Relaxed point defects in Zr5NbC5 (C2/m)

Each is one defect in a periodic cell, named by the atoms that it adds and removes. Nearby atoms may have rearranged, and its site needn't be the most stable one. Unless it was free, the lattice is the bulk crystal's, which may come from another functional.

One interstitial H atom (C20HNb4Zr20), relaxed in r2SCAN with the lattice free:
45
Lattice="8.3203 0 6.271 -6.223 -4.659 -12.5357 -12.4459 0 -25.0714" pbc="T T T"
Zr -16.624 -4.645 -33.517
Zr -13.391 -4.645 -32.43
C -12.428 -4.646 -30.285
C -9.346 -4.644 -29.244
Nb -11.417 -4.644 -28.219
Zr -13.519 -2.315 -27.257
C -13.488 -4.645 -27.193
C -10.406 -4.643 -26.153
Zr -10.268 -2.315 -26.16
Zr -9.443 -4.644 -24.008
C -9.314 -2.315 -24.015
C -6.234 -2.315 -22.978
Zr -6.21 -4.644 -22.921
C -8.305 -4.646 -21.951
Nb -8.305 -2.315 -21.951
Zr -10.401 -4.644 -20.981
C -10.377 -2.315 -20.924
Zr -7.168 -4.644 -19.895
C -7.297 -2.315 -19.887
H -4.145 -2.315 -18.816
C -6.205 -4.643 -17.749
Zr -6.342 -2.315 -17.742
C -3.123 -4.645 -16.709
Zr -3.092 -2.315 -16.645
Nb -5.194 -4.644 -15.683
C -5.193 -2.315 -15.687
C -7.265 -4.644 -14.658
Zr -7.291 -2.315 -14.718
C -4.183 -4.646 -13.617
Zr -4.053 -2.315 -13.624
Zr -1.034 -2.315 -12.551
Zr -3.22 -4.645 -11.472
C -3.09 -2.315 -11.481
Zr 0.013 -4.645 -10.385
C -0.011 -2.315 -10.446
C -2.082 -4.643 -9.415
Nb -2.082 -2.315 -9.415
C -4.154 -2.315 -8.385
C -1.075 -2.315 -7.35
Zr 2.078 -4.603 -6.28
Zr 2.078 -0.026 -6.28
Zr -0.112 -2.315 -5.206
Zr 3.126 -2.315 -4.113
C 1.028 -2.315 -3.143
Zr 5.189 -2.315 -0.009

One interstitial B atom (BC30Nb6Zr30), relaxed in r2SCAN with the lattice free:
67
Lattice="-3.1182 -7.0053 -6.2746 6.2364 0 12.5492 -10.4325 0 -0.0101" pbc="T T T"
Zr -10.516 -7.002 -5.21
C -5.194 -6.985 -5.206
C -2.084 -6.986 -4.163
C -7.309 -4.673 -4.181
Zr -2.064 -4.666 -4.109
Nb -9.377 -4.685 -3.162
Nb -4.171 -6.993 -3.136
C -4.165 -4.673 -3.141
Zr -6.273 -4.663 -2.174
C -11.463 -4.693 -2.136
C -8.353 -4.694 -1.093
Zr -3.031 -4.677 -1.088
Zr -8.292 -2.337 -1.066
C -3.184 -2.337 -1.092
Zr -10.431 -4.645 -0.017
B -10.431 -2.337 -0.017
Zr -5.215 -2.337 -0.012
Zr -10.431 -0.029 -0.017
Zr -2.137 -2.337 1.043
Zr -7.398 -4.677 1.065
C -2.076 -4.694 1.069
C -7.246 -2.337 1.068
C 1.034 -4.693 2.112
C -4.199 -2.337 2.112
Zr 1.027 -2.337 2.107
Zr -4.156 -4.663 2.15
Zr -4.156 -0.011 2.15
Nb -6.259 -6.993 3.113
C -6.265 -4.673 3.117
Nb -1.052 -4.685 3.138
Nb -6.274 -2.337 3.119
C -6.265 -0.001 3.117
C -1.053 -2.337 3.15
C -8.345 -6.986 4.139
Zr -8.365 -4.666 4.085
Zr -3.147 -2.337 4.088
Zr -8.365 -0.008 4.085
C -3.12 -4.673 4.157
C -8.332 -2.337 4.171
C -3.12 0 4.157
C -5.235 -6.985 5.182
Zr 0.087 -7.002 5.186
Zr -5.119 -4.671 5.18
C -0.036 -4.673 5.193
C -5.252 -2.337 5.19
Zr 0.097 -2.337 5.177
Zr -5.119 -0.003 5.18
C -0.036 -0.001 5.193
Zr -2.096 -4.67 6.263
Zr -7.313 -2.337 6.258
Zr -2.096 -0.004 6.263
C -4.156 -4.673 7.332
Zr 0.926 -4.671 7.346
Zr -4.289 -2.337 7.348
C 1.059 -2.337 7.336
C -4.156 -0.001 7.332
Zr 0.926 -0.003 7.346
Zr -1.046 -2.337 8.437
C 4.139 -2.337 8.354
C -1.073 0 8.368
Zr 4.172 -0.008 8.44
C -3.14 -2.337 9.375
Nb 2.081 -2.337 9.406
C 2.072 -0.001 9.408
Zr -5.22 -2.337 10.419
C 0.006 -2.337 10.414
Zr -0.037 -0.011 10.375

One interstitial F atom (C30FNb6Zr30), relaxed in r2SCAN with the lattice free:
67
Lattice="-3.1121 -6.9973 -6.2716 6.2242 0 12.5433 -10.4181 0 -0.0072" pbc="T T T"
Zr -10.499 -6.996 -5.206
C -7.299 -4.665 -4.176
Zr -7.274 -6.996 -4.114
Zr -2.061 -4.666 -4.111
Nb -9.368 -4.674 -3.154
Nb -4.159 -6.992 -3.138
C -4.159 -4.668 -3.148
Zr -6.253 -4.669 -2.178
C -11.44 -4.658 -2.11
C -8.362 -4.656 -1.076
Zr -3.028 -4.669 -1.086
Zr -8.191 -2.334 -1.114
C -3.132 -2.334 -1.071
Zr -5.207 -6.992 -0.01
Zr -10.416 -4.759 -0.014
F -10.416 -2.334 -0.014
Zr -5.207 -2.334 -0.01
Zr -7.387 -4.669 1.065
C -2.053 -4.656 1.055
C -7.283 -2.334 1.051
Zr -2.224 -2.334 1.094
C -2.053 -0.012 1.055
C 1.025 -4.658 2.089
C -4.194 -2.334 2.099
C 1.025 -0.01 2.089
Zr -4.162 -4.669 2.157
Zr 1.07 -2.334 2.192
Nb -6.255 -6.992 3.117
C -6.256 -4.668 3.127
Nb -1.047 -4.674 3.133
Nb -6.245 -2.334 3.134
C -1.043 -2.334 3.11
C -6.256 0 3.127
Zr -3.141 -6.996 4.093
Zr -8.354 -4.666 4.09
Zr -3.139 -2.334 4.106
Zr -8.354 -0.002 4.09
C -3.116 -4.665 4.156
C -8.326 -2.334 4.162
C -3.116 -0.003 4.156
Zr 0.084 -6.996 5.186
Zr -5.116 -4.664 5.183
C -0.034 -4.667 5.19
C -5.242 -2.334 5.188
Zr 0.091 -2.334 5.188
Zr -5.116 -0.004 5.183
C -0.034 -0.001 5.19
Zr -7.304 -6.906 6.258
Zr -2.095 -4.673 6.261
Zr -7.304 -2.334 6.258
C -4.157 -4.667 7.333
Zr 0.925 -4.664 7.339
Zr -4.282 -2.334 7.335
C 1.052 -2.334 7.335
C -4.157 -0.001 7.333
Zr 0.925 -0.004 7.339
Zr -1.051 -2.334 8.417
C 4.136 -2.334 8.36
C -1.075 -0.003 8.367
Zr 4.163 -0.002 8.432
C -3.147 -2.334 9.413
Nb 2.055 -2.334 9.388
C 2.065 0 9.395
Zr -5.261 -2.334 10.33
C 0.004 -2.334 10.424
C -5.216 -0.01 10.433
C -2.138 -0.012 11.467

One interstitial N atom (C30NNb6Zr30), relaxed in r2SCAN with the lattice free:
67
Lattice="-3.1123 -6.9922 -6.2633 6.2247 0 12.5267 -10.414 0 -0.0096" pbc="T T T"
Zr -10.493 -6.991 -5.201
C -5.171 -6.987 -5.206
C -2.083 -6.988 -4.168
C -7.295 -4.663 -4.176
Zr -2.06 -4.655 -4.102
Nb -9.361 -4.679 -3.157
C -9.364 -6.99 -3.146
Nb -4.162 -6.978 -3.129
C -4.159 -4.667 -3.141
Zr -6.261 -4.65 -2.17
C -11.44 -4.669 -2.119
Zr -8.226 -6.991 -1.088
C -8.352 -4.67 -1.08
Zr -3.031 -4.666 -1.085
Zr -8.287 -2.332 -1.065
C -3.154 -2.332 -1.079
Zr -5.205 -6.982 -0.012
Zr -10.412 -4.568 -0.016
N -10.412 -2.332 -0.016
Zr -5.205 -2.332 -0.012
Zr -10.412 -0.096 -0.016
Zr -2.124 -2.332 1.042
Zr -2.184 -6.991 1.065
Zr -7.38 -4.666 1.062
C -2.059 -4.67 1.057
C -7.257 -2.332 1.056
C 1.029 -4.669 2.095
Zr -4.149 -4.65 2.146
C -4.187 -2.332 2.101
Zr 1.017 -2.332 2.085
Zr -4.149 -0.015 2.146
Nb -6.249 -6.978 3.106
C -1.046 -6.99 3.122
C -6.252 -4.667 3.118
Nb -1.049 -4.679 3.134
Nb -6.254 -2.332 3.126
C -1.046 -2.332 3.122
C -8.328 -6.988 4.145
Zr -8.351 -4.655 4.079
Zr -3.137 -2.332 4.086
Zr -8.351 -0.009 4.079
C -3.115 -4.663 4.152
C -8.319 -2.332 4.157
C -3.115 -0.002 4.152
C -5.24 -6.987 5.183
Zr 0.082 -6.991 5.178
Zr -5.114 -4.666 5.175
C -0.034 -4.665 5.181
C -5.239 -2.332 5.178
Zr 0.097 -2.332 5.164
C -0.034 0 5.181
Zr -7.3 -2.332 6.247
Zr -2.093 -4.675 6.252
C -4.152 -4.665 7.322
Zr 0.928 -4.666 7.328
Zr -4.283 -2.332 7.339
C 1.053 -2.332 7.325
C -4.152 0 7.322
C 4.133 -2.332 8.346
Zr -1.049 -2.332 8.418
C -1.071 -0.002 8.351
Zr 4.165 -0.009 8.424
C -3.14 -2.332 9.382
Nb 2.068 -2.332 9.378
Zr -5.203 -2.332 10.418
C 0.001 -2.332 10.402
Zr -0.037 -0.015 10.357

One interstitial P atom (C30Nb6PZr30), relaxed in r2SCAN with the lattice free:
67
Lattice="-3.1249 -7.014 -6.2978 6.2499 0 12.5955 -10.4598 0 -0.0079" pbc="T T T"
C -7.306 -4.695 -4.188
Zr -2.043 -4.699 -4.114
Nb -9.372 -4.668 -3.18
C -4.151 -4.689 -3.148
Zr -6.259 -4.699 -2.181
C -11.474 -4.671 -2.135
C -6.226 -2.356 -2.114
C -8.346 -4.67 -1.086
Zr -3.018 -4.688 -1.085
Zr -8.223 -2.354 -1.09
C -3.141 -2.36 -1.075
Zr -10.434 -4.608 -0.006
Zr -5.204 -2.375 -0.002
Zr -10.434 -0.018 -0.006
Zr -7.39 -4.688 1.081
C -2.061 -4.67 1.082
C -7.266 -2.36 1.071
Zr -2.184 -2.354 1.086
Zr -7.396 -0.018 1.074
C -2.045 -0.018 1.077
C -9.394 -4.671 2.123
C -4.181 -2.356 2.11
C -9.413 -0.018 2.063
Zr -4.148 -4.699 2.176
Zr 1.082 -2.351 2.183
Zr -4.153 -0.018 2.164
C -6.256 -4.689 3.143
Nb -6.247 -2.383 3.118
C -6.251 -0.018 3.118
Nb -1.029 -0.018 3.141
Nb -1.036 -4.668 3.175
C -1.026 -2.361 3.15
Zr -8.365 -4.699 4.11
Zr -3.134 -2.351 4.117
Zr -8.376 -0.018 4.083
C -3.101 -4.695 4.183
C -8.349 -2.379 4.162
C -3.074 -0.018 4.15
Zr -5.098 -4.697 5.207
C -0.016 -4.69 5.222
C -5.221 -2.381 5.211
Zr 0.107 -2.362 5.213
Zr -5.082 -0.018 5.188
C -0.046 -0.018 5.211
Zr -2.079 -4.675 6.296
Zr -7.309 -2.443 6.292
P -7.309 -0.018 6.292
Zr -2.079 -0.018 6.296
C -4.142 -4.69 7.369
Zr 0.94 -4.697 7.384
Zr -4.265 -2.362 7.378
C 1.064 -2.381 7.38
C -4.112 -0.018 7.38
Zr 0.924 -0.018 7.404
C -6.269 -2.379 8.421
C -1.084 -0.018 8.441
Zr -1.023 -2.351 8.474
Zr 4.218 -0.018 8.509
C -3.131 -2.361 9.441
Nb -3.128 -0.018 9.45
Nb 2.089 -2.383 9.473
C 2.093 -0.018 9.473
Zr -5.24 -2.351 10.408
Zr -0.005 -0.018 10.427
C -5.205 -0.018 10.52
C -2.113 -0.018 11.514
Zr 3.238 -0.018 11.517

One interstitial Zn atom (C30Nb6ZnZr30), relaxed in r2SCAN with the lattice free:
67
Lattice="-3.1234 -7.0187 -6.298 6.2469 0 12.5961 -10.4584 0 -0.006" pbc="T T T"
C -5.21 -6.995 -5.218
C -2.091 -6.997 -4.173
C -7.328 -4.681 -4.191
Zr -7.299 -7.016 -4.131
Zr -2.066 -4.68 -4.124
Nb -9.398 -4.695 -3.172
Nb -4.18 -7.006 -3.145
C -4.174 -4.681 -3.149
Zr -6.28 -4.685 -2.187
C -11.488 -4.704 -2.144
C -8.369 -4.706 -1.1
Zr -3.026 -4.682 -1.089
Zr -8.199 -2.341 -1.121
C -3.196 -2.341 -1.093
Zr -10.457 -4.839 -0.013
Zn -10.457 -2.341 -0.013
Zr -5.228 -2.341 -0.01
Zr -7.429 -4.682 1.069
C -2.086 -4.706 1.08
C -7.259 -2.341 1.073
Zr -2.256 -2.341 1.101
Zr -7.429 -0.001 1.069
C 1.032 -4.704 2.125
C -4.225 -2.341 2.126
Zr -4.175 -4.685 2.167
Zr 1.082 -2.341 2.234
Nb -6.275 -7.006 3.126
C -6.281 -4.681 3.13
Nb -6.283 -2.341 3.131
C -6.281 -0.001 3.13
Nb -1.057 -4.695 3.153
C -1.06 -2.341 3.171
Zr -3.157 -7.016 4.111
Zr -8.389 -4.68 4.104
Zr -3.159 -2.341 4.12
Zr -8.389 -0.003 4.104
C -8.364 -6.997 4.154
C -3.128 -4.681 4.171
C -8.353 -2.341 4.205
C -3.128 -0.001 4.171
C -5.245 -6.995 5.198
Zr -5.125 -4.675 5.198
C -0.043 -4.682 5.217
C -5.265 -2.341 5.213
Zr 0.086 -2.341 5.219
Zr -5.125 -0.008 5.198
C -0.043 0 5.217
Zr -7.333 -6.862 6.285
Zr -2.104 -4.678 6.288
Zr -7.333 -2.341 6.285
Zr -2.104 -0.004 6.288
C -4.166 -4.682 7.359
Zr 0.917 -4.675 7.378
Zr -4.294 -2.341 7.358
C 1.057 -2.341 7.363
C -4.166 0 7.359
Zr 0.917 -0.008 7.378
C 4.145 -2.341 8.371
C -1.081 -0.001 8.405
Zr -1.05 -2.341 8.456
Zr 4.18 -0.003 8.472
C -3.149 -2.341 9.405
Nb 2.075 -2.341 9.446
C 2.073 -0.001 9.447
Zr -5.291 -2.341 10.343
C 0.017 -2.341 10.45
Zr 3.221 -0.001 11.507

One interstitial O atom (C30Nb6OZr30), relaxed in r2SCAN with the lattice free:
67
Lattice="-3.1103 -6.9924 -6.2628 6.2206 0 12.5256 -10.4102 0 -0.0081" pbc="T T T"
C -7.286 -4.676 -4.191
Zr -2.052 -4.671 -4.121
Nb -9.352 -4.692 -3.173
C -4.151 -4.681 -3.161
Nb -4.153 -6.991 -3.146
Zr -6.25 -4.667 -2.188
C -11.428 -4.676 -2.129
C -8.347 -4.676 -1.093
Zr -3.024 -4.679 -1.101
Zr -8.239 -2.345 -1.102
C -3.134 -2.345 -1.091
Zr -10.403 -4.613 -0.032
O -10.403 -2.345 -0.032
Zr -5.198 -2.345 -0.028
Zr -10.403 -0.078 -0.032
Zr -7.371 -4.679 1.046
C -2.049 -4.676 1.038
C -7.262 -2.345 1.035
Zr -2.157 -2.345 1.046
Zr -7.371 -0.012 1.046
C -2.049 -0.015 1.038
C -9.378 -4.676 2.066
Zr -4.145 -4.667 2.132
C -4.179 -2.345 2.081
Zr 1.04 -2.345 2.104
C -9.378 -0.015 2.066
Zr -4.145 -0.024 2.132
Nb -6.242 -6.991 3.09
C -6.245 -4.681 3.105
Nb -1.043 -4.692 3.117
Nb -6.242 -2.345 3.114
C -1.039 -2.345 3.097
C -6.245 -0.01 3.105
Zr -8.343 -4.671 4.065
C -3.109 -4.676 4.136
C -8.312 -2.345 4.136
Zr -3.131 -2.345 4.077
Zr -8.343 -0.02 4.065
C -3.109 -0.015 4.136
Zr -5.109 -4.679 5.161
C -0.028 -4.68 5.163
C -5.231 -2.345 5.162
Zr 0.101 -2.345 5.152
Zr -5.109 -0.012 5.161
C -0.028 -0.011 5.163
Zr -2.088 -4.688 6.235
Zr -7.293 -2.345 6.231
Zr -2.088 -0.003 6.235
C -4.147 -4.68 7.307
Zr 0.934 -4.679 7.309
Zr -4.276 -2.345 7.318
C 1.056 -2.345 7.308
C -4.147 -0.011 7.307
Zr 0.934 -0.012 7.309
C 4.136 -2.345 8.334
C -1.066 -0.015 8.334
Zr -1.044 -2.345 8.393
Zr 4.168 -0.02 8.405
C -3.136 -2.345 9.373
Nb 2.067 -2.345 9.356
C 2.07 -0.01 9.365
Zr -0.03 -0.024 10.338
Zr -5.215 -2.345 10.365
C 0.004 -2.345 10.389
C -5.208 -0.015 10.396
C -2.126 -0.015 11.432
Zr 3.196 -0.012 11.424

One interstitial Li atom (C30LiNb6Zr30), relaxed in r2SCAN with the lattice free:
67
Lattice="-3.1157 -7.0075 -6.2907 6.2315 0 12.5813 -10.4427 0 -0.001" pbc="T T T"
C -7.297 -4.686 -4.195
Zr -2.051 -4.688 -4.14
Nb -9.373 -4.687 -3.163
C -4.15 -4.697 -3.177
Zr -6.253 -4.694 -2.201
C -11.445 -4.697 -2.139
C -8.362 -4.695 -1.095
Zr -3 -4.7 -1.112
Zr -8.22 -2.355 -1.103
C -3.124 -2.37 -1.108
Zr -10.424 -4.692 -0.025
Zr -5.202 -2.533 -0.024
C -2.043 -4.695 1.046
Zr -7.404 -4.7 1.063
C -7.281 -2.37 1.059
Zr -2.184 -2.355 1.054
Zr -7.456 -0.024 1.09
C -2.027 -0.024 1.053
C -9.402 -4.697 2.089
C -4.181 -2.37 2.096
C 1.028 -0.024 2.098
Zr -4.152 -4.694 2.152
Zr 1.065 -2.368 2.151
Zr -4.128 -0.024 2.214
C -6.254 -4.697 3.128
Nb -1.031 -4.687 3.114
Nb -6.257 -2.369 3.128
C -1.034 -2.359 3.114
C -6.26 -0.024 3.138
Nb -1.034 -0.024 3.116
Zr -8.354 -4.688 4.091
C -3.108 -4.686 4.146
Zr -3.137 -2.362 4.09
Zr -8.358 -0.024 4.103
C -8.33 -2.359 4.152
C -3.109 -0.024 4.173
Zr -5.104 -4.701 5.188
C -0.008 -4.686 5.183
C -5.246 -2.361 5.196
Zr 0.115 -2.356 5.179
Zr -5.126 -0.024 5.198
C -0.021 -0.024 5.193
Zr -2.087 -4.523 6.266
Zr -7.308 -2.364 6.266
Zr -2.087 -0.024 6.266
C -4.165 -4.686 7.35
Zr 0.931 -4.701 7.344
C 1.073 -2.361 7.337
C -4.152 -0.024 7.339
Zr 0.953 -0.024 7.335
Zr -4.289 -2.356 7.353
C -6.286 -2.359 8.38
Zr -1.036 -2.362 8.443
Zr -6.258 -0.024 8.428
C -1.065 -0.024 8.359
C -3.139 -2.359 9.419
Nb 2.084 -2.369 9.405
Nb -3.139 -0.024 9.417
C 2.087 -0.024 9.394
Zr -0.045 -0.024 10.318
Zr -5.238 -2.368 10.381
C 0.008 -2.37 10.436
C -5.201 -0.024 10.434
Zr 3.282 -0.024 11.443
C -2.146 -0.024 11.48
Zr -4.192 -0.024 12.556
Li 1.029 -0.024 12.557

One interstitial Cl atom (C30ClNb6Zr30), relaxed in r2SCAN with the lattice free:
67
Lattice="-3.1285 -7.024 -6.2959 6.2463 -0.0012 12.5984 -10.4606 -0.0079 -0.0045" pbc="T T T"
C -7.373 -4.731 -4.185
Zr -2.13 -4.744 -4.081
Nb -9.45 -4.752 -3.135
C -4.214 -4.715 -3.138
Zr -6.285 -4.728 -2.088
C -1.054 -4.737 -2.101
C -6.293 -2.384 -2.096
Zr -1.095 -2.4 -2.143
Zr -8.298 -2.403 -1.052
C -8.439 -4.754 -1.046
Zr -3.121 -4.711 -1.024
C -3.182 -2.38 -1.044
Zr -5.119 -6.969 -0.096
C -5.259 -4.73 0.017
Zr -0.036 -4.715 0.03
Zr -5.252 -2.454 0.015
Zr -0.055 -0.059 0.07
C -2.087 -4.732 1.111
Zr -7.397 -4.568 1.059
C -7.351 -2.375 1.097
Zr -2.23 -2.396 1.11
Zr -7.469 -0.06 1.113
C -2.1 -0.051 1.107
Zr -4.253 -4.74 2.133
C -4.233 -2.384 2.139
C 0.986 -0.052 2.15
C 0.986 -4.738 2.159
Zr 1.014 -2.399 2.206
Zr -4.202 -0.044 2.171
C -6.319 -0.06 3.147
Nb -1.086 -0.067 3.129
C -6.328 -4.756 3.186
Nb -1.111 -4.691 3.191
Nb -6.329 -2.369 3.178
C -1.09 -2.397 3.175
Zr 2.038 -4.737 4.146
Zr -3.203 -2.402 4.134
Zr 2.017 -0.033 4.14
C -3.157 -4.732 4.227
C 2.063 -2.386 4.214
C -3.171 -0.061 4.181
Zr -5.249 -0.055 5.064
Zr -5.162 -4.73 5.236
Zr 0.073 -2.396 5.241
C -0.027 -0.058 5.246
C -0.068 -4.718 5.257
C -5.298 -2.376 5.257
Zr -2.135 -4.758 6.319
Zr 3.086 -2.389 6.326
C -4.234 -4.768 7.401
Zr 0.877 -4.723 7.418
Zr -4.369 -2.59 7.401
C 1.014 -2.388 7.402
Cl -4.195 -0.08 7.399
Zr 0.911 -0.053 7.431
C 4.108 -2.396 8.444
Zr -1.095 -2.393 8.516
C -1.102 -0.062 8.453
Zr 3.998 -0.036 8.566
C -3.203 -2.369 9.467
Nb 2.026 -2.418 9.469
C 2.02 -0.051 9.489
Nb -3.106 -0.076 9.736
C 5.186 -0.052 10.533
Zr -0.036 -0.045 10.461
C -2.19 -0.058 11.565
Zr 3.183 -0.052 11.565

One interstitial He atom (C30HeNb6Zr30), relaxed in r2SCAN with the lattice free:
67
Lattice="-3.1117 -7.0049 -6.2723 6.2221 -0.0013 12.5467 -10.4219 -0.0009 -0.0035" pbc="T T T"
Zr -3.116 -7.001 -6.26
C -7.306 -4.686 -4.151
Zr -2.071 -4.681 -4.096
Nb -9.383 -4.703 -3.108
C -4.165 -4.672 -3.129
Zr -6.264 -4.678 -2.162
C -6.241 -7 -2.095
C -11.448 -4.675 -2.097
C -6.234 -2.342 -2.082
C -3.148 -7 -1.061
C -8.364 -4.676 -1.06
Zr -3.024 -4.669 -1.069
Zr -8.246 -2.335 -1.066
C -3.149 -2.342 -1.062
Zr -5.213 -6.958 0.008
Zr -0.007 -4.683 0.015
Zr -5.214 -2.33 0.009
C -7.278 -7.005 1.083
Zr -7.406 -4.67 1.089
C -2.065 -4.675 1.083
C -7.276 -2.34 1.078
Zr -2.188 -2.338 1.089
Zr -7.413 -0.014 1.091
C -2.063 -0.007 1.083
C -4.197 -7.004 2.114
C 1.015 -4.672 2.117
C -4.187 -2.339 2.125
C 1.016 -0.007 2.125
Zr 1.041 -7.004 2.178
Zr -4.167 -4.673 2.183
Zr 1.039 -2.339 2.174
Zr -4.163 -0.017 2.181
Nb -6.267 -6.994 3.147
Nb -1.056 -4.678 3.139
Nb -6.266 -2.344 3.149
C -1.053 -2.346 3.143
C -6.265 -0.005 3.149
Nb -1.057 -0.002 3.148
C -6.267 -4.677 3.151
Zr -8.366 -4.678 4.116
Zr -3.148 -2.342 4.116
Zr -8.368 -0.01 4.118
C -3.126 -4.678 4.176
C -8.347 -2.34 4.176
Zr -5.127 -4.676 5.209
C -0.039 -4.675 5.216
C -5.262 -2.344 5.217
Zr 0.086 -2.337 5.197
Zr -5.122 -0.009 5.21
Zr -2.105 -4.856 6.279
Zr 3.1 -2.338 6.283
He -2.289 -2.979 6.931
C -4.169 -4.683 7.359
Zr 0.918 -4.68 7.36
Zr -4.338 -2.336 7.378
C 1.042 -2.345 7.355
Zr 0.916 -0.004 7.358
C 4.12 -2.34 8.393
Zr -1.032 -2.338 8.491
C -3.15 -2.349 9.407
Nb 2.06 -2.339 9.418
C 2.055 -0.01 9.417
Zr -5.25 -2.337 10.395
C -5.223 -0.007 10.445
Zr -0.044 -0.007 10.385
C -2.15 -0.01 11.483
Zr 3.203 -0.01 11.476
